Relaxed crystal structures

Y3Ru3Ga (Cmcm), relaxed in r2SCAN:
{"group": "Cmcm", "cell": {"a": 4.216, "b": 10.301, "c": 13.307}, "sites": [["Y", "4c", 0, 0.0077, 0.25], ["Y", "8f", 0, 0.2973, 0.1046], ["Ru", "4c", 0, 0.7102, 0.25], ["Ru", "8f", 0, 0.4152, 0.594], ["Ga", "4a", 0, 0, 0]]}

YGaAl2 (P4/mmm), relaxed in r2SCAN:
{"group": "P4/mmm", "cell": {"a": 4.224, "c": 4.261}, "sites": [["Y", "1a", 0, 0, 0], ["Ga", "1c", 0.5, 0.5, 0], ["Al", "2e", 0, 0.5, 0.5]]}

YGaH (Cmcm), relaxed in r2SCAN:
{"group": "Cmcm", "cell": {"a": 3.999, "b": 11.724, "c": 4.054}, "sites": [["Y", "4c", 0, 0.156, 0.25], ["Ga", "4c", 0, 0.4431, 0.25], ["H", "4c", 0, 0.753, 0.25]]}

Y3GaC (Pm-3m), relaxed in LDA:
{"group": "Pm-3m", "cell": {"a": 4.762}, "sites": [["Ga", "1a", 0, 0, 0], ["C", "1b", 0.5, 0.5, 0.5], ["Y", "3c", 0, 0.5, 0.5]]}

Y3Ga5Si (P-62m), relaxed in r2SCAN:
{"group": "P-62m", "cell": {"a": 7.17, "c": 4.124}, "sites": [["Y", "3f", 0.3295, 0, 0], ["Si", "1b", 0, 0, 0.5], ["Ga", "2d", "1/3", "2/3", 0.5], ["Ga", "3g", 0.6685, 0, 0.5]]}

YNiGa2 (Cmcm), relaxed in LDA:
{"group": "Cmcm", "cell": {"a": 4.035, "b": 9.885, "c": 6.479}, "sites": [["Y", "4c", 0, 0.4283, 0.25], ["Ni", "4c", 0, 0.7097, 0.25], ["Ga", "8f", 0, 0.1449, 0.054]]}

Y2GaAl5 (Amm2), relaxed in r2SCAN:
{"group": "Amm2", "cell": {"a": 4.557, "b": 6.264, "c": 10.944}, "sites": [["Y", "2a", 0, 0, 0.3333], ["Y", "2b", 0.5, 0, 0.6703], ["Ga", "2a", 0, 0, 0.8569], ["Al", "4d", 0, 0.2825, 0.5722], ["Al", "2b", 0.5, 0, 0.1466], ["Al", "4e", 0.5, 0.2817, 0.4304]]}

Y2GaAl5 (I4/mmm), relaxed in r2SCAN:
{"group": "I4/mmm", "cell": {"a": 5.987, "c": 8.501}, "sites": [["Ga", "2a", 0, 0, 0], ["Al", "2b", 0, 0, 0.5], ["Y", "4c", 0, 0.5, 0], ["Al", "8f", 0.25, 0.25, 0.25]]}

YCu2Ga (Fm-3m), relaxed in LDA:
{"group": "Fm-3m", "cell": {"a": 6.269}, "sites": [["Y", "4a", 0, 0, 0], ["Ga", "4b", 0.5, 0.5, 0.5], ["Cu", "8c", 0.25, 0.25, 0.25]]}

Y2GaSi2 (Immm), relaxed in r2SCAN:
{"group": "Immm", "cell": {"a": 8.617, "b": 5.882, "c": 4.04}, "sites": [["Y", "4f", 0.2158, 0.5, 0], ["Ga", "2a", 0, 0, 0], ["Si", "4h", 0, 0.2965, 0.5]]}

Y2GaAl5 (Cmcm), relaxed in r2SCAN:
{"group": "Cmcm", "cell": {"a": 6.091, "b": 10.609, "c": 9.49}, "sites": [["Y", "4a", 0, 0, 0], ["Y", "4c", 0, 0.3345, 0.25], ["Ga", "4c", 0, 0.8146, 0.25], ["Al", "8g", 0.2227, 0.5943, 0.25], ["Al", "4b", 0, 0.5, 0], ["Al", "8d", 0.25, 0.25, 0]]}
